Relaxed structures from a DFT study of an adlayer of atomic Zr on Si-terminated ZrSi2(021) (axes c < a < b)

They can include metastable forms and reference structures, such as a clean host or a free molecule. Learned potentials proposed many of the starting structures, and made any amorphous part.

A slab (Si36Zr19), relaxed in rev-vdW-DF2 with the first 30 atoms held:
55
Lattice="9.9472 0 0 -3.7619 9.2084 0 0 0 25" pbc="T T F"
Si 2.498 0.55 6
Si 4.559 3.619 6
Si 6.621 6.689 6
Si 7.399 1.712 6.352
Si -0.487 4.781 6.352
Si 1.575 7.851 6.352
Zr 9.669 0.187 7.045
Zr 1.783 3.256 7.045
Zr 3.845 6.326 7.045
Zr 4.782 1.242 7.301
Zr 6.844 4.311 7.301
Zr -1.041 7.381 7.301
Si -0.833 2.787 7.994
Si 1.229 5.856 7.994
Si 3.291 8.926 7.994
Si 2.007 0.879 8.345
Si 4.068 3.949 8.345
Si 6.13 7.018 8.345
Si 5.917 2.707 9.291
Si -1.969 5.777 9.291
Si 0.093 8.846 9.291
Si 8.756 0.8 9.642
Si 0.871 3.869 9.642
Si 2.932 6.939 9.642
Zr 3.141 2.345 10.335
Zr 5.202 5.414 10.335
Zr -2.683 8.484 10.335
Zr 6.14 0.33 10.591
Zr 8.202 3.4 10.591
Zr 0.316 6.469 10.591
Si 0.512 1.883 11.282
Si 2.584 4.947 11.26
Si 4.645 8.015 11.26
Si 5.384 3.062 11.678
Si -2.499 6.136 11.678
Si -0.409 9.183 11.674
Si 7.22 1.876 12.594
Si -0.706 4.885 12.594
Si 1.425 7.951 12.611
Si 4.283 6.032 12.907
Si 2.252 2.885 12.991
Si -3.519 9.102 12.991
Zr 4.575 1.359 13.665
Zr 6.571 4.495 13.692
Zr -1.228 7.529 13.665
Zr -0.391 2.49 13.849
Zr 1.593 5.484 13.758
Zr 3.772 8.73 13.758
Si 1.835 0.995 14.566
Si 3.879 3.911 14.602
Si 6.094 7.208 14.602
Si 7.021 1.987 14.939
Si -0.884 5.027 14.939
Si 1.363 7.993 15.015
Zr 3.844 6.327 15.55

A slab (Si36Zr19, net moment 0.7 μB), relaxed in rev-vdW-DF2 with the first 30 atoms held:
55
Lattice="9.9472 0 0 -3.7619 9.2084 0 0 0 25" pbc="T T F"
Si 2.498 0.55 6
Si 4.559 3.619 6
Si 6.621 6.689 6
Si 7.399 1.712 6.352
Si -0.487 4.781 6.352
Si 1.575 7.851 6.352
Zr 9.669 0.187 7.045
Zr 1.783 3.256 7.045
Zr 3.845 6.326 7.045
Zr 4.782 1.242 7.301
Zr 6.844 4.311 7.301
Zr -1.041 7.381 7.301
Si -0.833 2.787 7.994
Si 1.229 5.856 7.994
Si 3.291 8.926 7.994
Si 2.007 0.879 8.345
Si 4.068 3.949 8.345
Si 6.13 7.018 8.345
Si 5.917 2.707 9.291
Si -1.969 5.777 9.291
Si 0.093 8.846 9.291
Si 8.756 0.8 9.642
Si 0.871 3.869 9.642
Si 2.932 6.939 9.642
Zr 3.141 2.345 10.335
Zr 5.202 5.414 10.335
Zr -2.683 8.484 10.335
Zr 6.14 0.33 10.591
Zr 8.202 3.4 10.591
Zr 0.316 6.469 10.591
Si 0.516 1.882 11.305
Si 2.578 4.95 11.317
Si 4.639 8.02 11.305
Si 3.397 0.026 11.613
Si 7.446 6.054 11.613
Si 5.405 3.051 11.67
Si 7.245 1.815 12.588
Si -0.658 4.877 12.636
Si 1.421 7.972 12.637
Si -3.583 9.088 12.954
Si 2.263 2.902 13.06
Si 4.353 6.016 13.057
Zr -1.263 7.53 13.384
Zr 4.558 1.403 13.656
Zr 6.61 4.459 13.657
Zr -0.39 2.491 13.89
Zr 1.659 5.567 13.887
Zr 3.732 8.627 13.89
Si 1.781 0.835 14.619
Si 3.868 4.083 14.554
Si 6.086 7.244 14.618
Si 7.031 1.959 14.925
Si -0.907 5.082 15.036
Si 1.138 8.126 15.037
Zr -1.371 7.601 16.056

A slab (Si36Zr20), relaxed in rev-vdW-DF2 with the first 30 atoms held:
56
Lattice="9.9472 0 0 -3.7619 9.2084 0 0 0 25" pbc="T T F"
Si 2.498 0.55 6
Si 4.559 3.619 6
Si 6.621 6.689 6
Si 7.399 1.712 6.352
Si -0.487 4.781 6.352
Si 1.575 7.851 6.352
Zr 9.669 0.187 7.045
Zr 1.783 3.256 7.045
Zr 3.845 6.326 7.045
Zr 4.782 1.242 7.301
Zr 6.844 4.311 7.301
Zr -1.041 7.381 7.301
Si -0.833 2.787 7.994
Si 1.229 5.856 7.994
Si 3.291 8.926 7.994
Si 2.007 0.879 8.345
Si 4.068 3.949 8.345
Si 6.13 7.018 8.345
Si 5.917 2.707 9.291
Si -1.969 5.777 9.291
Si 0.093 8.846 9.291
Si 8.756 0.8 9.642
Si 0.871 3.869 9.642
Si 2.932 6.939 9.642
Zr 3.141 2.345 10.335
Zr 5.202 5.414 10.335
Zr -2.683 8.484 10.335
Zr 6.14 0.33 10.591
Zr 8.202 3.4 10.591
Zr 0.316 6.469 10.591
Si 0.522 1.874 11.264
Si 2.586 4.947 11.264
Si 4.657 8.007 11.264
Si 5.406 3.043 11.684
Si 7.426 6.148 11.689
Si -0.41 9.192 11.684
Si 7.246 1.834 12.612
Si -0.718 4.936 12.586
Si 1.404 7.946 12.612
Si 4.267 5.985 12.906
Si -3.565 9.134 12.906
Si 2.274 2.927 12.972
Zr 4.608 1.359 13.687
Zr -0.382 2.59 13.747
Zr 6.574 4.452 13.695
Zr 1.581 5.512 13.747
Zr -1.273 7.578 13.695
Zr 3.732 8.629 13.713
Si 1.968 1.08 14.625
Si 3.868 3.909 14.625
Si 6.191 6.978 14.745
Si -0.899 5.058 14.937
Si 7.147 1.874 15.023
Si 1.33 8.022 15.023
Zr 9.664 0.221 15.578
Zr 3.812 6.317 15.578

A slab (Si36Zr20), relaxed in rev-vdW-DF2 with the first 30 atoms held:
56
Lattice="9.9472 0 0 -3.7619 9.2084 0 0 0 25" pbc="T T F"
Si 2.498 0.55 6
Si 4.559 3.619 6
Si 6.621 6.689 6
Si 7.399 1.712 6.352
Si -0.487 4.781 6.352
Si 1.575 7.851 6.352
Zr 9.669 0.187 7.045
Zr 1.783 3.256 7.045
Zr 3.845 6.326 7.045
Zr 4.782 1.242 7.301
Zr 6.844 4.311 7.301
Zr -1.041 7.381 7.301
Si -0.833 2.787 7.994
Si 1.229 5.856 7.994
Si 3.291 8.926 7.994
Si 2.007 0.879 8.345
Si 4.068 3.949 8.345
Si 6.13 7.018 8.345
Si 5.917 2.707 9.291
Si -1.969 5.777 9.291
Si 0.093 8.846 9.291
Si 8.756 0.8 9.642
Si 0.871 3.869 9.642
Si 2.932 6.939 9.642
Zr 3.141 2.345 10.335
Zr 5.202 5.414 10.335
Zr -2.683 8.484 10.335
Zr 6.14 0.33 10.591
Zr 8.202 3.4 10.591
Zr 0.316 6.469 10.591
Si 0.509 1.864 11.298
Si 2.591 4.963 11.298
Si 4.649 8.014 11.258
Si 5.399 3.046 11.671
Si -2.496 6.131 11.692
Si -0.417 9.197 11.671
Si 7.25 1.831 12.595
Si -0.679 4.911 12.62
Si 1.408 7.943 12.596
Si 4.304 6.013 12.889
Si -3.577 9.089 12.889
Si 2.244 2.947 12.955
Zr 4.599 1.366 13.669
Zr 6.582 4.421 13.681
Zr -1.242 7.582 13.681
Zr 3.726 8.633 13.735
Zr -0.392 2.54 13.827
Zr 1.624 5.541 13.827
Si 1.956 1.085 14.544
Si 3.859 3.919 14.544
Si 7.081 1.906 14.972
Si -0.889 5.052 15.001
Si 1.276 8.07 14.972
Zr 4.429 6.25 15.511
Zr 6.2 8.883 15.511
Si 7.091 6.372 15.598

A slab (Si36Zr20), relaxed in rev-vdW-DF2 with the first 30 atoms held:
56
Lattice="9.9472 0 0 -3.7619 9.2084 0 0 0 25" pbc="T T F"
Si 2.498 0.55 6
Si 4.559 3.619 6
Si 6.621 6.689 6
Si 7.399 1.712 6.352
Si -0.487 4.781 6.352
Si 1.575 7.851 6.352
Zr 9.669 0.187 7.045
Zr 1.783 3.256 7.045
Zr 3.845 6.326 7.045
Zr 4.782 1.242 7.301
Zr 6.844 4.311 7.301
Zr -1.041 7.381 7.301
Si -0.833 2.787 7.994
Si 1.229 5.856 7.994
Si 3.291 8.926 7.994
Si 2.007 0.879 8.345
Si 4.068 3.949 8.345
Si 6.13 7.018 8.345
Si 5.917 2.707 9.291
Si -1.969 5.777 9.291
Si 0.093 8.846 9.291
Si 8.756 0.8 9.642
Si 0.871 3.869 9.642
Si 2.932 6.939 9.642
Zr 3.141 2.345 10.335
Zr 5.202 5.414 10.335
Zr -2.683 8.484 10.335
Zr 6.14 0.33 10.591
Zr 8.202 3.4 10.591
Zr 0.316 6.469 10.591
Si 0.524 1.875 11.292
Si 2.581 4.948 11.306
Si 4.647 8.014 11.293
Si 3.384 0.024 11.623
Si 7.442 6.067 11.624
Si 5.432 3.033 11.673
Si 7.284 1.789 12.625
Si -0.668 4.93 12.626
Si 1.368 7.963 12.627
Si -3.618 9.112 12.901
Si 2.294 2.959 12.995
Si 4.314 5.967 12.996
Zr -1.334 7.578 13.448
Zr 4.578 1.414 13.671
Zr 6.608 4.437 13.672
Zr -0.346 2.581 13.816
Zr 3.664 8.553 13.818
Zr 1.657 5.569 13.868
Si 3.871 4.082 14.571
Si 2.029 0.979 14.699
Si 6.044 6.962 14.7
Si 7.186 1.855 15.045
Si -0.911 5.096 15.027
Si 1.117 8.124 15.027
Zr 9.678 0.184 15.613
Zr -1.318 7.556 16.169

A slab (Si36Zr21), relaxed in rev-vdW-DF2 with the first 30 atoms held:
57
Lattice="9.9472 0 0 -3.7619 9.2084 0 0 0 25" pbc="T T F"
Si 2.498 0.55 6
Si 4.559 3.619 6
Si 6.621 6.689 6
Si 7.399 1.712 6.352
Si -0.487 4.781 6.352
Si 1.575 7.851 6.352
Zr 9.669 0.187 7.045
Zr 1.783 3.256 7.045
Zr 3.845 6.326 7.045
Zr 4.782 1.242 7.301
Zr 6.844 4.311 7.301
Zr -1.041 7.381 7.301
Si -0.833 2.787 7.994
Si 1.229 5.856 7.994
Si 3.291 8.926 7.994
Si 2.007 0.879 8.345
Si 4.068 3.949 8.345
Si 6.13 7.018 8.345
Si 5.917 2.707 9.291
Si -1.969 5.777 9.291
Si 0.093 8.846 9.291
Si 8.756 0.8 9.642
Si 0.871 3.869 9.642
Si 2.932 6.939 9.642
Zr 3.141 2.345 10.335
Zr 5.202 5.414 10.335
Zr -2.683 8.484 10.335
Zr 6.14 0.33 10.591
Zr 8.202 3.4 10.591
Zr 0.316 6.469 10.591
Si 0.532 1.869 11.265
Si 2.594 4.939 11.265
Si 4.656 8.008 11.265
Si 5.389 3.062 11.688
Si -2.496 6.131 11.689
Si -0.434 9.2 11.689
Si 7.204 1.842 12.613
Si -0.682 4.912 12.613
Si 1.38 7.982 12.613
Si 2.237 2.952 12.911
Si 4.298 6.021 12.911
Si -3.587 9.091 12.91
Zr 4.548 1.4 13.711
Zr -0.426 2.513 13.715
Zr 6.61 4.468 13.711
Zr 1.636 5.583 13.715
Zr -1.276 7.538 13.711
Zr 3.698 8.652 13.716
Si 2.013 0.877 14.708
Si 4.072 3.946 14.707
Si 6.135 7.014 14.709
Si 7.109 1.906 15.021
Si -0.775 4.975 15.022
Si 1.286 8.045 15.021
Zr 9.594 0.238 15.626
Zr 1.704 3.308 15.627
Zr 3.768 6.378 15.627

A slab (Si36Zr21, net moment 0.9 μB), relaxed in rev-vdW-DF2 with the first 30 atoms held:
57
Lattice="9.9472 0 0 -3.7619 9.2084 0 0 0 25" pbc="T T F"
Si 2.498 0.55 6
Si 4.559 3.619 6
Si 6.621 6.689 6
Si 7.399 1.712 6.352
Si -0.487 4.781 6.352
Si 1.575 7.851 6.352
Zr 9.669 0.187 7.045
Zr 1.783 3.256 7.045
Zr 3.845 6.326 7.045
Zr 4.782 1.242 7.301
Zr 6.844 4.311 7.301
Zr -1.041 7.381 7.301
Si -0.833 2.787 7.994
Si 1.229 5.856 7.994
Si 3.291 8.926 7.994
Si 2.007 0.879 8.345
Si 4.068 3.949 8.345
Si 6.13 7.018 8.345
Si 5.917 2.707 9.291
Si -1.969 5.777 9.291
Si 0.093 8.846 9.291
Si 8.756 0.8 9.642
Si 0.871 3.869 9.642
Si 2.932 6.939 9.642
Zr 3.141 2.345 10.335
Zr 5.202 5.414 10.335
Zr -2.683 8.484 10.335
Zr 6.14 0.33 10.591
Zr 8.202 3.4 10.591
Zr 0.316 6.469 10.591
Si 0.529 1.872 11.247
Si 2.586 4.956 11.254
Si 4.637 8.009 11.254
Si 5.415 3.06 11.692
Si -2.485 6.108 11.692
Si -0.432 9.199 11.663
Si 7.217 1.801 12.608
Si -0.638 4.916 12.608
Si 1.371 7.987 12.574
Si 2.281 2.982 12.964
Si 4.357 5.982 13.043
Si -3.598 9.039 12.964
Zr 4.538 1.415 13.668
Zr -0.426 2.513 13.694
Zr 6.658 4.436 13.732
Zr -1.294 7.541 13.668
Zr 1.698 5.636 13.756
Zr 3.671 8.574 13.756
Si 1.957 0.913 14.516
Si 3.934 4.103 14.623
Si 5.937 7.084 14.623
Si 1.169 8.123 14.922
Si 7.117 1.758 15.097
Si -0.636 5.025 15.097
Zr 9.6 0.417 15.758
Zr 1.544 3.233 15.758
Zr 8.62 3.119 16.697

A slab (Si36Zr23), relaxed in rev-vdW-DF2 with the first 30 atoms held:
59
Lattice="9.9472 0 0 -3.7619 9.2084 0 0 0 25" pbc="T T F"
Si 2.498 0.55 6
Si 4.559 3.619 6
Si 6.621 6.689 6
Si 7.399 1.712 6.352
Si -0.487 4.781 6.352
Si 1.575 7.851 6.352
Zr 9.669 0.187 7.045
Zr 1.783 3.256 7.045
Zr 3.845 6.326 7.045
Zr 4.782 1.242 7.301
Zr 6.844 4.311 7.301
Zr -1.041 7.381 7.301
Si -0.833 2.787 7.994
Si 1.229 5.856 7.994
Si 3.291 8.926 7.994
Si 2.007 0.879 8.345
Si 4.068 3.949 8.345
Si 6.13 7.018 8.345
Si 5.917 2.707 9.291
Si -1.969 5.777 9.291
Si 0.093 8.846 9.291
Si 8.756 0.8 9.642
Si 0.871 3.869 9.642
Si 2.932 6.939 9.642
Zr 3.141 2.345 10.335
Zr 5.202 5.414 10.335
Zr -2.683 8.484 10.335
Zr 6.14 0.33 10.591
Zr 8.202 3.4 10.591
Zr 0.316 6.469 10.591
Si 0.505 1.891 11.257
Si 2.577 4.938 11.266
Si 4.659 8.007 11.263
Si 5.41 3.047 11.687
Si -2.495 6.127 11.682
Si -0.407 9.193 11.656
Si 7.233 1.832 12.622
Si -0.672 4.925 12.598
Si 1.39 7.95 12.602
Si 4.29 5.967 12.916
Si -3.559 9.16 12.925
Si 2.231 2.901 12.951
Zr 4.573 1.354 13.683
Zr 6.605 4.443 13.715
Zr -1.268 7.597 13.681
Zr 3.701 8.606 13.732
Zr -0.405 2.582 13.817
Zr 1.645 5.55 13.779
Si 6.125 7.12 14.339
Si 3.781 3.848 14.554
Si 1.93 1.072 14.658
Si -0.842 5.188 14.994
Si 1.266 8.069 14.987
Si 7.058 1.769 15.105
Zr 9.594 0.193 15.69
Zr 4.193 6.136 15.717
Zr 5.451 3.413 16.55
Zr 7.033 5.963 16.576
Zr 8.422 3.344 16.66

A slab (Si36Zr23), relaxed in rev-vdW-DF2 with the first 30 atoms held:
59
Lattice="9.9472 0 0 -3.7619 9.2084 0 0 0 25" pbc="T T F"
Si 2.498 0.55 6
Si 4.559 3.619 6
Si 6.621 6.689 6
Si 7.399 1.712 6.352
Si -0.487 4.781 6.352
Si 1.575 7.851 6.352
Zr 9.669 0.187 7.045
Zr 1.783 3.256 7.045
Zr 3.845 6.326 7.045
Zr 4.782 1.242 7.301
Zr 6.844 4.311 7.301
Zr -1.041 7.381 7.301
Si -0.833 2.787 7.994
Si 1.229 5.856 7.994
Si 3.291 8.926 7.994
Si 2.007 0.879 8.345
Si 4.068 3.949 8.345
Si 6.13 7.018 8.345
Si 5.917 2.707 9.291
Si -1.969 5.777 9.291
Si 0.093 8.846 9.291
Si 8.756 0.8 9.642
Si 0.871 3.869 9.642
Si 2.932 6.939 9.642
Zr 3.141 2.345 10.335
Zr 5.202 5.414 10.335
Zr -2.683 8.484 10.335
Zr 6.14 0.33 10.591
Zr 8.202 3.4 10.591
Zr 0.316 6.469 10.591
Si 0.536 1.901 11.256
Si 2.572 4.954 11.272
Si 4.629 7.993 11.256
Si 5.388 3.063 11.679
Si -2.464 6.117 11.67
Si -0.409 9.176 11.67
Si 7.198 1.847 12.607
Si -0.657 4.905 12.645
Si 1.396 7.962 12.645
Si 2.24 3.002 12.9
Si 4.253 6 12.9
Si -3.619 9.113 12.859
Zr 4.56 1.398 13.701
Zr 6.616 4.458 13.701
Zr -1.255 7.524 13.712
Zr -0.439 2.494 13.755
Zr 1.664 5.564 13.829
Zr 3.711 8.672 13.755
Si 1.929 0.928 14.243
Si 6.056 7.072 14.243
Si 4.21 3.854 14.855
Si 7.058 1.941 14.995
Si -0.808 4.972 15.104
Si 1.277 8.076 15.104
Zr 1.873 3.084 15.682
Zr 4.039 6.309 15.682
Zr -3.756 9.204 15.749
Zr -2.61 6.538 16.433
Zr -0.854 9.152 16.433

A slab (Si36Zr23), relaxed in rev-vdW-DF2 with the first 30 atoms held:
59
Lattice="9.9472 0 0 -3.7619 9.2084 0 0 0 25" pbc="T T F"
Si 2.498 0.55 6
Si 4.559 3.619 6
Si 6.621 6.689 6
Si 7.399 1.712 6.352
Si -0.487 4.781 6.352
Si 1.575 7.851 6.352
Zr 9.669 0.187 7.045
Zr 1.783 3.256 7.045
Zr 3.845 6.326 7.045
Zr 4.782 1.242 7.301
Zr 6.844 4.311 7.301
Zr -1.041 7.381 7.301
Si -0.833 2.787 7.994
Si 1.229 5.856 7.994
Si 3.291 8.926 7.994
Si 2.007 0.879 8.345
Si 4.068 3.949 8.345
Si 6.13 7.018 8.345
Si 5.917 2.707 9.291
Si -1.969 5.777 9.291
Si 0.093 8.846 9.291
Si 8.756 0.8 9.642
Si 0.871 3.869 9.642
Si 2.932 6.939 9.642
Zr 3.141 2.345 10.335
Zr 5.202 5.414 10.335
Zr -2.683 8.484 10.335
Zr 6.14 0.33 10.591
Zr 8.202 3.4 10.591
Zr 0.316 6.469 10.591
Si 2.587 4.932 11.246
Si 4.659 8.017 11.246
Si 0.525 1.874 11.259
Si 5.401 3.048 11.682
Si -2.479 6.125 11.682
Si -0.436 9.201 11.688
Si 7.2 1.841 12.616
Si -0.681 4.917 12.616
Si 1.395 7.972 12.553
Si 2.257 2.926 12.996
Si 4.334 5.999 12.982
Si -3.554 9.082 12.997
Zr 4.542 1.409 13.709
Zr -0.43 2.516 13.73
Zr 6.604 4.473 13.694
Zr 1.628 5.595 13.698
Zr -1.287 7.54 13.709
Zr 3.683 8.655 13.697
Si 3.973 4.035 14.581
Si 6.014 7.075 14.579
Si 1.863 0.975 14.717
Si 1.23 8.084 14.959
Si 7.177 1.947 15.106
Si -0.789 4.897 15.106
Zr 9.347 0.245 15.81
Zr 1.609 3.53 15.808
Zr 3.595 6.494 15.834
Zr 0.758 6.292 16.762
Zr 2.706 9.198 16.763

A slab (Si36Zr23, net moment 0.1 μB), relaxed in rev-vdW-DF2 with the first 30 atoms held:
59
Lattice="9.9472 0 0 -3.7619 9.2084 0 0 0 25" pbc="T T F"
Si 2.498 0.55 6
Si 4.559 3.619 6
Si 6.621 6.689 6
Si 7.399 1.712 6.352
Si -0.487 4.781 6.352
Si 1.575 7.851 6.352
Zr 9.669 0.187 7.045
Zr 1.783 3.256 7.045
Zr 3.845 6.326 7.045
Zr 4.782 1.242 7.301
Zr 6.844 4.311 7.301
Zr -1.041 7.381 7.301
Si -0.833 2.787 7.994
Si 1.229 5.856 7.994
Si 3.291 8.926 7.994
Si 2.007 0.879 8.345
Si 4.068 3.949 8.345
Si 6.13 7.018 8.345
Si 5.917 2.707 9.291
Si -1.969 5.777 9.291
Si 0.093 8.846 9.291
Si 8.756 0.8 9.642
Si 0.871 3.869 9.642
Si 2.932 6.939 9.642
Zr 3.141 2.345 10.335
Zr 5.202 5.414 10.335
Zr -2.683 8.484 10.335
Zr 6.14 0.33 10.591
Zr 8.202 3.4 10.591
Zr 0.316 6.469 10.591
Si 0.525 1.863 11.256
Si 2.592 4.963 11.25
Si 4.645 8.003 11.257
Si 5.403 3.036 11.659
Si -2.488 6.14 11.697
Si -0.436 9.197 11.698
Si 7.21 1.827 12.606
Si -0.689 4.907 12.603
Si 1.38 8.005 12.617
Si 2.26 2.995 12.938
Si -3.584 9.06 12.911
Si 4.316 6.003 12.982
Zr 4.557 1.411 13.742
Zr -0.42 2.496 13.722
Zr 6.588 4.429 13.673
Zr 1.597 5.62 13.723
Zr 3.731 8.645 13.738
Zr -1.278 7.531 13.771
Si 1.939 1.046 14.437
Si 3.981 4.016 14.601
Si 6.03 6.908 14.731
Si 7.104 1.905 15.011
Si -0.858 4.875 15.037
Si 1.422 8.162 15.126
Zr 9.815 0.109 15.666
Zr 1.615 3.49 15.787
Zr 3.523 6.382 15.821
Zr -0.665 9.139 16.456
Zr 0.486 6.328 16.728

A slab (Si36Zr24), relaxed in rev-vdW-DF2 with the first 30 atoms held:
60
Lattice="9.9472 0 0 -3.7619 9.2084 0 0 0 25" pbc="T T F"
Si 2.498 0.55 6
Si 4.559 3.619 6
Si 6.621 6.689 6
Si 7.399 1.712 6.352
Si -0.487 4.781 6.352
Si 1.575 7.851 6.352
Zr 9.669 0.187 7.045
Zr 1.783 3.256 7.045
Zr 3.845 6.326 7.045
Zr 4.782 1.242 7.301
Zr 6.844 4.311 7.301
Zr -1.041 7.381 7.301
Si -0.833 2.787 7.994
Si 1.229 5.856 7.994
Si 3.291 8.926 7.994
Si 2.007 0.879 8.345
Si 4.068 3.949 8.345
Si 6.13 7.018 8.345
Si 5.917 2.707 9.291
Si -1.969 5.777 9.291
Si 0.093 8.846 9.291
Si 8.756 0.8 9.642
Si 0.871 3.869 9.642
Si 2.932 6.939 9.642
Zr 3.141 2.345 10.335
Zr 5.202 5.414 10.335
Zr -2.683 8.484 10.335
Zr 6.14 0.33 10.591
Zr 8.202 3.4 10.591
Zr 0.316 6.469 10.591
Si 0.511 1.884 11.258
Si 2.583 4.933 11.257
Si 4.658 8.021 11.257
Si 5.404 3.058 11.692
Si -2.488 6.118 11.692
Si -0.421 9.192 11.654
Si 7.195 1.828 12.623
Si -0.671 4.926 12.623
Si 1.373 7.986 12.604
Si 2.202 2.924 12.937
Si 4.325 6.003 12.928
Si -3.574 9.133 12.937
Zr 4.526 1.379 13.705
Zr 6.631 4.454 13.744
Zr 1.667 5.609 13.742
Zr -1.265 7.567 13.705
Zr 3.685 8.613 13.742
Zr -0.467 2.541 13.762
Si 3.935 3.933 14.417
Si 6.094 7.147 14.417
Si 1.942 0.922 14.686
Si 1.242 8.075 14.993
Si 7.03 1.756 15.116
Si -0.668 5.105 15.116
Zr 9.511 0.307 15.764
Zr 1.614 3.357 15.763
Zr 4.158 6.115 15.787
Zr 5.398 3.457 16.585
Zr 7.089 5.973 16.585
Zr 8.382 3.278 16.749

A slab (Si36Zr24), relaxed in rev-vdW-DF2 with the first 30 atoms held:
60
Lattice="9.9472 0 0 -3.7619 9.2084 0 0 0 25" pbc="T T F"
Si 2.498 0.55 6
Si 4.559 3.619 6
Si 6.621 6.689 6
Si 7.399 1.712 6.352
Si -0.487 4.781 6.352
Si 1.575 7.851 6.352
Zr 9.669 0.187 7.045
Zr 1.783 3.256 7.045
Zr 3.845 6.326 7.045
Zr 4.782 1.242 7.301
Zr 6.844 4.311 7.301
Zr -1.041 7.381 7.301
Si -0.833 2.787 7.994
Si 1.229 5.856 7.994
Si 3.291 8.926 7.994
Si 2.007 0.879 8.345
Si 4.068 3.949 8.345
Si 6.13 7.018 8.345
Si 5.917 2.707 9.291
Si -1.969 5.777 9.291
Si 0.093 8.846 9.291
Si 8.756 0.8 9.642
Si 0.871 3.869 9.642
Si 2.932 6.939 9.642
Zr 3.141 2.345 10.335
Zr 5.202 5.414 10.335
Zr -2.683 8.484 10.335
Zr 6.14 0.33 10.591
Zr 8.202 3.4 10.591
Zr 0.316 6.469 10.591
Si 0.505 1.888 11.253
Si 2.567 4.957 11.253
Si 4.628 8.027 11.253
Si 5.416 3.043 11.663
Si -2.469 6.113 11.663
Si -0.407 9.182 11.663
Si 7.215 1.835 12.641
Si -0.671 4.905 12.641
Si 1.391 7.974 12.641
Si 2.201 2.976 12.882
Si 4.263 6.045 12.882
Si -3.622 9.115 12.882
Zr 4.561 1.391 13.687
Zr 6.622 4.46 13.687
Zr -1.263 7.53 13.687
Zr -0.412 2.504 13.81
Zr 1.649 5.574 13.81
Zr 3.711 8.643 13.81
Si 1.935 0.927 14.257
Si 3.997 3.997 14.257
Si 6.058 7.066 14.257
Si 7.049 1.947 15.08
Si -0.836 5.016 15.08
Si 1.226 8.085 15.08
Zr 2.112 3.036 15.794
Zr 4.173 6.105 15.794
Zr -3.712 9.175 15.794
Zr 3.053 0.176 16.48
Zr 5.115 3.246 16.48
Zr 7.176 6.315 16.48

A slab (Si36Zr24), relaxed in rev-vdW-DF2 with the first 30 atoms held:
60
Lattice="9.9472 0 0 -3.7619 9.2084 0 0 0 25" pbc="T T F"
Si 2.498 0.55 6
Si 4.559 3.619 6
Si 6.621 6.689 6
Si 7.399 1.712 6.352
Si -0.487 4.781 6.352
Si 1.575 7.851 6.352
Zr 9.669 0.187 7.045
Zr 1.783 3.256 7.045
Zr 3.845 6.326 7.045
Zr 4.782 1.242 7.301
Zr 6.844 4.311 7.301
Zr -1.041 7.381 7.301
Si -0.833 2.787 7.994
Si 1.229 5.856 7.994
Si 3.291 8.926 7.994
Si 2.007 0.879 8.345
Si 4.068 3.949 8.345
Si 6.13 7.018 8.345
Si 5.917 2.707 9.291
Si -1.969 5.777 9.291
Si 0.093 8.846 9.291
Si 8.756 0.8 9.642
Si 0.871 3.869 9.642
Si 2.932 6.939 9.642
Zr 3.141 2.345 10.335
Zr 5.202 5.414 10.335
Zr -2.683 8.484 10.335
Zr 6.14 0.33 10.591
Zr 8.202 3.4 10.591
Zr 0.316 6.469 10.591
Si 0.528 1.871 11.248
Si 2.591 4.941 11.248
Si 4.652 8.01 11.249
Si 5.397 3.057 11.682
Si -2.489 6.127 11.682
Si -0.426 9.195 11.682
Si 7.212 1.837 12.592
Si -0.674 4.907 12.591
Si 1.388 7.977 12.591
Si 2.269 2.932 13.009
Si 4.33 6.001 13.008
Si -3.555 9.07 13.009
Zr 4.54 1.405 13.696
Zr -0.426 2.514 13.719
Zr 6.601 4.475 13.697
Zr 1.635 5.583 13.718
Zr -1.284 7.545 13.697
Zr 3.698 8.652 13.719
Si 1.88 0.965 14.622
Si 3.942 4.033 14.621
Si 6.004 7.103 14.623
Si 7.085 1.923 15.029
Si -0.801 4.993 15.028
Si 1.261 8.062 15.028
Zr 9.397 0.369 15.878
Zr 1.512 3.442 15.879
Zr 3.573 6.506 15.877
Zr 6.544 0.059 16.813
Zr 8.605 3.13 16.812
Zr 0.716 6.2 16.813

A slab (Si36Zr24), relaxed in rev-vdW-DF2 with the first 30 atoms held:
60
Lattice="9.9472 0 0 -3.7619 9.2084 0 0 0 25" pbc="T T F"
Si 2.498 0.55 6
Si 4.559 3.619 6
Si 6.621 6.689 6
Si 7.399 1.712 6.352
Si -0.487 4.781 6.352
Si 1.575 7.851 6.352
Zr 9.669 0.187 7.045
Zr 1.783 3.256 7.045
Zr 3.845 6.326 7.045
Zr 4.782 1.242 7.301
Zr 6.844 4.311 7.301
Zr -1.041 7.381 7.301
Si -0.833 2.787 7.994
Si 1.229 5.856 7.994
Si 3.291 8.926 7.994
Si 2.007 0.879 8.345
Si 4.068 3.949 8.345
Si 6.13 7.018 8.345
Si 5.917 2.707 9.291
Si -1.969 5.777 9.291
Si 0.093 8.846 9.291
Si 8.756 0.8 9.642
Si 0.871 3.869 9.642
Si 2.932 6.939 9.642
Zr 3.141 2.345 10.335
Zr 5.202 5.414 10.335
Zr -2.683 8.484 10.335
Zr 6.14 0.33 10.591
Zr 8.202 3.4 10.591
Zr 0.316 6.469 10.591
Si 0.534 1.878 11.236
Si 2.588 4.934 11.236
Si 4.649 8.013 11.264
Si 5.406 3.065 11.686
Si -2.506 6.138 11.702
Si -0.431 9.183 11.686
Si -0.669 4.903 12.54
Si 7.205 1.854 12.621
Si 1.37 7.976 12.622
Si 2.272 2.929 12.973
Si 4.299 5.997 12.954
Si -3.564 9.1 12.954
Zr 4.552 1.397 13.689
Zr -0.429 2.515 13.696
Zr 1.633 5.585 13.696
Zr 3.693 8.655 13.737
Zr 6.603 4.481 13.778
Zr -1.29 7.54 13.777
Si 5.969 7.127 14.536
Si 1.967 0.994 14.63
Si 3.947 3.942 14.63
Si -0.77 4.971 14.909
Si 7.119 1.84 15.091
Si 1.351 8.061 15.091
Zr 9.604 0.346 15.761
Zr 1.484 3.457 15.829
Zr 3.674 6.326 15.761
Zr 7.401 6.166 16.523
Zr 8.509 3.389 16.808
Zr 0.443 6.189 16.808
